Relaxed structures from a DFT study of one Pt atom on free-standing pristine monolayer 1H-TaS2

They can include metastable forms and reference structures, such as a clean host or a free molecule. Learned potentials proposed many of the starting structures, and made any amorphous part.

A slab (1 Pt, 32 S and 16 Ta atoms), relaxed in rev-vdW-DF2:
49
Lattice="13.3021 0 0 -6.6511 11.52 0 0 0 17" pbc="T T F"
S 1.665 0.967 6.332
S 4.992 0.971 6.346
S 8.299 0.969 6.342
S 6.644 3.832 6.346
S 4.984 6.715 6.332
S 11.637 0.975 6.402
S -0.009 3.841 6.386
S 3.334 3.835 6.364
S 9.971 3.845 6.398
S -1.676 6.728 6.403
S 1.658 6.727 6.386
S 8.317 6.727 6.378
S -3.329 9.594 6.378
S -0.007 9.602 6.398
S 3.311 9.595 6.402
S 6.671 9.589 6.41
Ta 0.057 1.891 7.941
Ta 3.331 1.902 7.926
Ta 6.64 1.927 7.928
Ta 9.929 1.89 7.945
Ta 1.702 4.778 7.932
Ta 5.006 4.805 7.926
Ta 8.247 4.796 7.935
Ta 3.379 7.645 7.942
Ta 6.605 7.631 7.944
Ta -4.969 10.624 7.944
Ta -1.692 10.62 7.935
Ta 1.664 10.616 7.945
Ta 4.994 10.557 7.896
Ta -1.657 4.787 7.953
Ta -3.357 7.698 7.953
Ta 0.015 7.682 7.953
S 1.681 0.977 9.538
S 4.99 0.978 9.512
S 8.284 0.978 9.533
S 11.639 1.077 9.504
S 0.016 3.849 9.497
S 3.34 3.832 9.491
S 6.637 3.83 9.512
S 9.949 3.854 9.488
S -1.675 6.727 9.508
S 1.663 6.702 9.497
S 4.983 6.696 9.538
S 8.312 6.702 9.51
S 3.225 9.542 9.504
S 6.756 9.539 9.502
S -3.311 9.611 9.51
S -0.026 9.617 9.488
Pt 4.999 10.554 10.668

A slab (1 Pt, 32 S and 16 Ta atoms), relaxed in rev-vdW-DF2:
49
Lattice="13.3021 0 0 -6.6511 11.52 0 0 0 17" pbc="T T F"
S 6.646 3.844 6.736
S 4.96 0.943 6.81
S 8.342 0.943 6.819
S -0.003 3.827 6.831
S 3.301 3.821 6.803
S 10.004 3.824 6.82
S -1.665 6.729 6.846
S 1.657 6.723 6.833
S 4.992 6.753 6.804
S 8.314 6.753 6.811
S -3.346 9.611 6.838
S -0.009 9.596 6.846
S 3.335 9.609 6.832
S 1.607 0.918 6.955
S 11.7 0.924 6.972
S 6.657 9.672 6.955
Ta 6.649 1.941 8.313
Ta 4.99 4.8 8.311
Ta 8.295 4.793 8.314
Ta 3.294 1.907 8.39
Ta 10.004 1.904 8.41
Ta -1.651 4.795 8.403
Ta 1.667 4.793 8.4
Ta -3.34 7.696 8.407
Ta 0.01 7.675 8.4
Ta 3.333 7.68 8.401
Ta 6.647 7.716 8.389
Ta -1.685 10.564 8.406
Ta 1.673 10.552 8.402
Ta 0.024 2.064 8.482
Ta -4.86 10.485 8.512
Ta 4.873 10.467 8.488
S 5.044 0.982 9.916
S 8.239 0.976 9.918
S 6.643 3.845 9.885
S 3.373 3.88 9.919
S 9.925 3.895 9.918
S 4.978 6.661 9.919
S 8.321 6.663 9.917
S 0.006 3.913 10.019
S -1.665 6.723 9.956
S 1.668 6.716 9.96
S -3.259 9.562 10.041
S -0.004 9.6 9.956
S 3.262 9.556 10.022
S 1.968 1.116 10.235
S 6.658 9.264 10.233
Pt 13.264 0.03 10.264
S 11.295 1.146 10.263

A slab (1 Pt, 32 S and 16 Ta atoms), relaxed in rev-vdW-DF2:
49
Lattice="13.3021 0 0 -6.6511 11.52 0 0 0 17" pbc="T T F"
S 6.661 3.85 5.95
S 5.017 0.941 5.963
S 11.608 0.94 5.963
S 8.31 0.954 6.015
S 0.002 3.877 5.963
S 3.322 3.877 5.962
S 9.954 3.853 5.957
S -1.659 6.725 6.016
S 1.659 6.723 5.986
S 4.976 6.727 6.009
S 8.31 6.705 5.951
S -3.295 9.585 5.963
S -0.002 9.601 5.988
S 3.32 9.602 5.985
S 6.617 9.584 5.961
S 1.663 0.96 6.092
Ta -0.114 1.984 7.515
Ta 3.434 1.986 7.514
Ta 6.634 1.979 7.547
Ta 9.996 1.977 7.548
Ta -1.703 4.753 7.548
Ta 5.029 4.768 7.546
Ta 8.299 4.806 7.543
Ta -3.387 7.666 7.547
Ta 6.698 7.661 7.547
Ta -4.992 10.432 7.514
Ta 4.988 10.556 7.55
Ta 1.666 4.801 7.55
Ta 0.018 7.692 7.559
Ta 3.307 7.692 7.558
Ta 1.663 10.538 7.558
Ta -1.668 10.563 7.552
S 1.665 0.959 8.948
S 11.627 0.948 9.113
S 4.999 0.951 9.115
S 8.31 0.965 9.087
S 0.005 3.856 9.113
S 3.321 3.857 9.114
S 6.662 3.851 9.139
S 9.952 3.854 9.133
S -1.668 6.72 9.086
S 1.66 6.712 9.127
S 4.984 6.722 9.091
S 8.309 6.704 9.138
S -3.312 9.596 9.115
S -0.011 9.607 9.127
S 3.33 9.606 9.128
S 6.634 9.595 9.114
Pt 1.691 0.948 11.05

A slab (1 Pt, 32 S and 16 Ta atoms), relaxed in rev-vdW-DF2:
49
Lattice="13.3021 0 0 -6.6511 11.52 0 0 0 17" pbc="T T F"
S 1.878 0.835 6.643
S 5.083 0.954 6.912
S 3.356 3.855 6.874
S 5.01 6.708 6.856
S 1.624 6.775 6.949
S -3.273 9.52 6.911
S 3.259 9.605 6.949
S 6.653 9.566 6.874
S 6.693 3.848 6.968
S 8.328 6.68 6.969
S 0 9.601 6.977
S 11.535 0.87 7.068
S 8.403 0.993 7.078
S 0.025 3.976 7.067
S -1.648 6.626 7.078
S 10.051 3.797 7.155
Ta 0.177 1.819 7.949
Ta 3.359 1.922 8.393
Ta -4.973 10.529 8.393
Ta 6.651 1.961 8.545
Ta 1.822 4.9 8.52
Ta 4.979 4.858 8.468
Ta 3.388 7.643 8.459
Ta -3.36 7.661 8.545
Ta 6.597 7.659 8.468
Ta 4.981 10.372 8.521
Ta -1.692 10.575 8.498
Ta 8.307 4.804 8.582
Ta -0.023 7.71 8.559
Ta 1.626 10.563 8.56
Ta 9.934 1.963 8.817
Ta -1.72 4.815 8.817
S 1.623 0.983 9.839
S 4.939 0.982 10.04
S 3.362 3.778 10.035
S -3.37 9.631 10.042
S 6.723 9.599 10.036
Pt -0.845 2.407 10.115
S 6.584 3.866 10.09
S 4.999 6.714 10.074
S 1.724 6.813 10.076
S 8.258 6.765 10.089
S 3.276 9.499 10.076
S -0.054 9.631 10.108
S 8.183 0.946 10.188
S -1.716 6.84 10.188
S 9.822 3.93 10.332
S 11.242 0.508 10.357
S 0.193 4.409 10.357

A slab (1 Pt, 32 S and 16 Ta atoms), relaxed in rev-vdW-DF2:
49
Lattice="13.3021 0 0 -6.6511 11.52 0 0 0 17" pbc="T T F"
S 3.292 4.125 6.141
S 5.104 0.786 6.23
S 11.474 0.897 6.441
S 8.256 0.962 6.425
S -0.044 3.896 6.389
S 6.644 3.88 6.405
S 9.927 3.883 6.433
S 1.586 6.819 6.39
S -0.079 9.566 6.446
S -1.749 6.762 6.471
S 8.286 6.797 6.521
S 5.003 6.851 6.455
S 3.276 9.631 6.475
S -3.496 9.689 6.71
S 6.726 9.734 6.735
S 1.631 0.963 7.318
Ta 3.685 2.218 7.406
Ta 4.992 4.891 7.947
Ta 1.649 4.962 7.905
Ta 9.851 1.938 7.993
Ta 6.602 1.959 7.961
Pt -0.556 2.145 7.958
Ta -1.708 4.836 7.97
Ta 8.258 4.841 8.026
Ta -0.063 7.68 8.038
Ta 3.261 7.666 8.015
Ta 1.551 10.541 8.011
Ta -3.369 7.66 8.128
Ta 6.627 7.672 8.122
Ta -1.65 10.529 8.051
Ta 4.866 10.511 8.097
Ta -5.006 10.408 8.626
S 4.783 1.027 9.412
S 3.323 3.826 9.41
Ta 1.75 2.01 9.485
S 6.603 3.842 9.545
S 11.492 0.926 9.59
S 8.218 0.97 9.562
S 0.101 3.78 9.627
S 9.957 3.852 9.556
S -1.663 6.654 9.621
S 1.617 6.69 9.592
S 4.914 6.704 9.601
S -0.038 9.584 9.626
S 3.196 9.587 9.607
S 8.279 6.679 9.666
S -3.158 9.496 9.817
S 6.414 9.505 9.819
S 1.565 0.236 10.859

A slab (1 Pt, 32 S and 16 Ta atoms), relaxed in rev-vdW-DF2:
49
Lattice="13.3021 0 0 -6.6511 11.52 0 0 0 17" pbc="T T F"
S -3.111 9.476 6.644
S 5.018 0.975 6.873
S 6.673 3.828 6.853
S 3.288 3.895 6.947
S -1.61 6.641 6.91
S 4.922 6.726 6.948
S 8.316 6.687 6.873
S 0.095 9.594 6.91
S 8.355 0.968 6.966
S 9.991 3.8 6.966
S 1.662 6.72 6.976
S 1.688 1.094 7.067
S 0.016 3.746 7.076
S 6.548 9.511 7.068
S 3.415 9.633 7.076
S 11.714 0.917 7.152
Ta -4.812 10.458 7.952
Ta -3.31 7.651 8.392
Ta -1.63 10.561 8.392
Ta 3.484 2.019 8.519
Ta 6.642 1.977 8.466
Ta -1.697 4.779 8.543
Ta 5.052 4.764 8.457
Ta 8.259 4.779 8.466
Ta 6.645 7.493 8.52
Ta -0.028 7.697 8.496
Ta 1.664 10.6 8.543
Ta 9.97 1.923 8.58
Ta 1.641 4.828 8.558
Ta 3.289 7.685 8.558
Ta -0.059 1.935 8.815
Ta 4.946 10.603 8.815
S -3.364 9.623 9.84
S 5.025 0.898 10.034
S 8.386 6.719 10.034
S -1.706 6.75 10.039
S -0.048 9.622 10.039
S 8.247 0.986 10.087
S 6.662 3.833 10.073
S 3.388 3.933 10.075
S 9.921 3.884 10.087
S 4.939 6.62 10.075
S 1.609 6.751 10.106
Pt -5.838 11.05 10.117
S -0.053 3.96 10.186
S 3.195 9.586 10.187
S 11.483 1.05 10.33
S 1.856 1.53 10.356
S 6.254 9.148 10.356

A slab (1 Pt, 32 S and 16 Ta atoms), relaxed in rev-vdW-DF2:
49
Lattice="13.3021 0 0 -6.6511 11.52 0 0 0 17" pbc="T T F"
S -2.748 10.048 6.141
S 4.952 1.213 7.181
S 0.173 9.507 7.183
S 8.331 1.011 7.334
S 11.62 0.971 7.443
S 1.619 1.104 7.409
S -0.056 3.918 7.437
S 6.628 3.912 7.399
S 3.272 3.959 7.392
S 1.657 6.761 7.373
S 4.991 6.774 7.408
S 6.754 9.542 7.373
S 3.383 9.633 7.379
S 9.951 3.88 7.455
Ta -4.191 8.998 7.514
S 8.324 6.728 7.589
S -1.824 6.864 7.587
Ta -1.54 10.65 8.374
Ta 6.645 1.945 8.878
Ta 3.307 2.05 8.902
Ta 0.032 7.684 8.948
Ta 1.659 10.608 8.872
Ta 9.914 1.948 8.974
Ta -0.078 2.019 9.007
Ta -1.721 4.823 9.038
Ta 1.623 4.907 8.988
Ta 4.969 4.863 8.985
Ta 3.294 7.734 8.962
Ta 4.934 10.581 9.029
Pt -5.461 10.928 9.041
Ta 8.237 4.75 9.053
Ta 6.504 7.611 9.095
Ta -3.404 7.22 9.594
S -3.344 9.626 9.681
S 4.91 0.828 10.265
S -0.163 9.703 10.289
S 8.233 0.945 10.479
S 6.545 3.762 10.545
S 3.274 3.867 10.525
S 3.246 9.654 10.528
S 11.578 0.982 10.567
S 1.635 1.135 10.559
S 9.939 3.826 10.594
S -0.031 3.889 10.575
S 4.865 6.737 10.61
S 1.652 6.805 10.553
S 6.581 9.61 10.61
S -1.455 6.706 10.769
S 8.05 6.606 10.859

A slab (1 Pt, 32 S and 16 Ta atoms), relaxed in rev-vdW-DF2:
49
Lattice="13.3021 0 0 -6.6511 11.52 0 0 0 17" pbc="T T F"
S -1.431 6.612 6.778
S -3.095 9.423 6.833
S 8.262 1.013 6.946
S 11.579 1.036 6.934
S 1.595 1.227 6.939
S 3.295 3.889 6.915
S 6.647 3.894 6.927
S 9.928 3.902 6.926
S 0.01 3.958 6.858
S 4.846 6.695 6.872
S 1.681 6.75 6.888
S 0.037 9.625 6.913
S 3.269 9.645 6.9
S 6.537 9.597 6.943
S 4.922 0.926 6.956
S 8.331 6.916 7.009
Ta 3.338 2.019 8.499
Ta 6.619 1.982 8.5
Ta 9.937 1.988 8.5
Ta -0.138 2.237 8.5
Ta -1.678 4.741 8.5
Ta 4.981 4.764 8.5
Ta 1.685 4.896 8.5
Ta 8.306 4.91 8.5
Ta -2.808 7.315 8.5
Ta 6.329 7.523 8.5
Ta 3.222 7.737 8.5
Ta 0.12 7.755 8.5
Ta -4.713 9.065 8.502
Ta -1.629 10.501 8.5
Ta 1.636 10.601 8.5
Ta 4.819 10.581 8.499
Pt -5.821 11.241 8.499
S 4.922 0.927 10.044
S 8.331 6.916 9.992
S 8.262 1.013 10.054
S 11.579 1.035 10.065
S 1.595 1.227 10.059
S 3.295 3.889 10.085
S 6.646 3.894 10.073
S 9.928 3.902 10.074
S 0.011 3.957 10.142
S 4.846 6.695 10.128
S 1.681 6.75 10.111
S 0.038 9.625 10.087
S 3.269 9.645 10.099
S 6.537 9.597 10.056
S -1.431 6.612 10.222
S -3.093 9.422 10.168

A slab (32 S and 16 Ta atoms), relaxed in rev-vdW-DF2:
48
Lattice="13.3021 0 0 -6.6511 11.52 0 0 0 17" pbc="T T F"
S 1.668 0.957 6.927
S 4.989 0.961 6.927
S 8.302 0.967 6.938
S 11.633 0.965 6.947
S -0.008 3.844 6.945
S 3.332 3.837 6.928
S 6.65 3.841 6.925
S 9.965 3.847 6.94
S -1.675 6.726 6.937
S 1.656 6.724 6.946
S 4.994 6.717 6.926
S 8.313 6.72 6.926
S -3.327 9.599 6.925
S -0.011 9.606 6.941
S 3.319 9.603 6.946
S 6.657 9.597 6.929
Ta 0.03 1.904 8.5
Ta 3.328 1.916 8.5
Ta 6.629 1.936 8.5
Ta 9.968 1.924 8.5
Ta -1.669 4.805 8.501
Ta 1.691 4.783 8.499
Ta 4.993 4.8 8.499
Ta 8.289 4.814 8.5
Ta -3.349 7.693 8.5
Ta -0.01 7.681 8.5
Ta 3.356 7.662 8.498
Ta 6.654 7.676 8.499
Ta 5.017 10.544 8.499
Ta -4.984 10.56 8.5
Ta -1.69 10.574 8.5
Ta 1.657 10.566 8.5
S 1.668 0.957 10.073
S 4.988 0.961 10.073
S 8.302 0.966 10.062
S 11.632 0.964 10.054
S -0.007 3.843 10.054
S 3.331 3.837 10.07
S 6.649 3.841 10.075
S 9.965 3.847 10.061
S -1.674 6.726 10.063
S 1.656 6.724 10.052
S 4.993 6.717 10.072
S 8.313 6.721 10.074
S -3.327 9.599 10.075
S -0.011 9.606 10.059
S 3.319 9.602 10.052
S 6.656 9.596 10.07
